Relaxed point defects in Sr2FeAlO6 (Fm-3m)

Each is one defect in a periodic cell, named by the atoms that it adds and removes. Nearby atoms may have rearranged, and its site needn't be the most stable one. Unless it was free, the lattice is the bulk crystal's, which may come from another functional.

One Al vacancy (Al7Fe8O48Sr16, net moment 0.7 μB), relaxed in r2SCAN:
79
Lattice="-7.5427 0 -7.5369 0 -7.5427 -7.5369 -15.0855 -15.0855 -15.0739" pbc="T T T"
O -18.857 -18.857 -24.335
Fe -18.857 -18.857 -22.615
O -16.984 -18.857 -22.595
O -18.857 -16.984 -22.595
O -15.085 -15.085 -20.755
O -15.103 -18.857 -20.713
Sr -16.976 -16.976 -20.725
O -18.857 -15.103 -20.713
Fe -15.083 -18.857 -18.842
O -13.362 -18.857 -18.842
O -15.104 -16.986 -18.842
Fe -18.857 -15.083 -18.842
O -16.986 -15.104 -18.842
Al -15.085 -15.085 -18.842
O -13.185 -15.067 -18.842
O -18.857 -13.362 -18.842
O -15.067 -13.185 -18.842
Sr -13.156 -17.015 -17.002
O -11.314 -15.067 -16.972
Sr -17.015 -13.156 -17.002
Sr -13.195 -13.195 -16.959
Sr -9.433 -13.195 -16.959
O -15.067 -11.314 -16.972
O -11.314 -11.314 -16.957
Sr -13.195 -9.433 -16.959
Sr -9.433 -9.433 -16.959
O -15.085 -15.085 -16.93
O -13.23 -15.085 -15.074
Al -11.314 -15.085 -15.074
O -9.398 -15.085 -15.074
O -15.085 -13.23 -15.074
O -11.314 -13.187 -15.09
Al -15.085 -11.314 -15.074
O -13.187 -11.314 -15.09
Fe -11.314 -11.314 -15.07
O -9.441 -11.314 -15.09
O -15.085 -9.398 -15.074
O -11.314 -9.441 -15.09
O -11.314 -11.314 -13.35
O -7.525 -11.314 -13.176
O -11.314 -7.525 -13.176
O -7.543 -7.543 -13.218
Sr -13.156 -13.156 -13.146
Sr -9.472 -13.156 -13.146
Sr -13.156 -9.472 -13.146
Sr -9.472 -9.472 -13.146
O -9.266 -11.314 -11.305
Fe -7.545 -11.314 -11.305
O -5.655 -11.314 -11.305
O -7.524 -9.443 -11.305
O -11.314 -9.266 -11.305
O -5.642 -7.562 -11.305
Fe -11.314 -7.545 -11.305
O -9.443 -7.524 -11.305
Al -7.543 -7.543 -11.305
O -11.314 -5.655 -11.305
O -7.562 -5.642 -11.305
Sr -9.472 -9.472 -9.465
Sr -5.613 -5.613 -9.465
O -3.771 -7.561 -9.435
O -7.543 -7.543 -9.393
O -7.561 -3.771 -9.435
Fe -7.543 -7.543 -7.537
O -5.687 -7.543 -7.537
Al -3.771 -7.543 -7.537
O -1.855 -7.543 -7.537
O -7.543 -5.687 -7.537
O -3.771 -5.645 -7.521
Al -7.543 -3.771 -7.537
O -5.645 -3.771 -7.521
O -7.543 -1.855 -7.537
Sr -5.652 -5.652 -5.651
Sr -1.891 -5.652 -5.651
O -3.771 -3.771 -5.653
Sr -5.652 -1.891 -5.651
Al -3.771 -3.771 -3.768
O -1.888 -3.771 -3.768
O -3.771 -1.888 -3.768
Fe 0 0 0
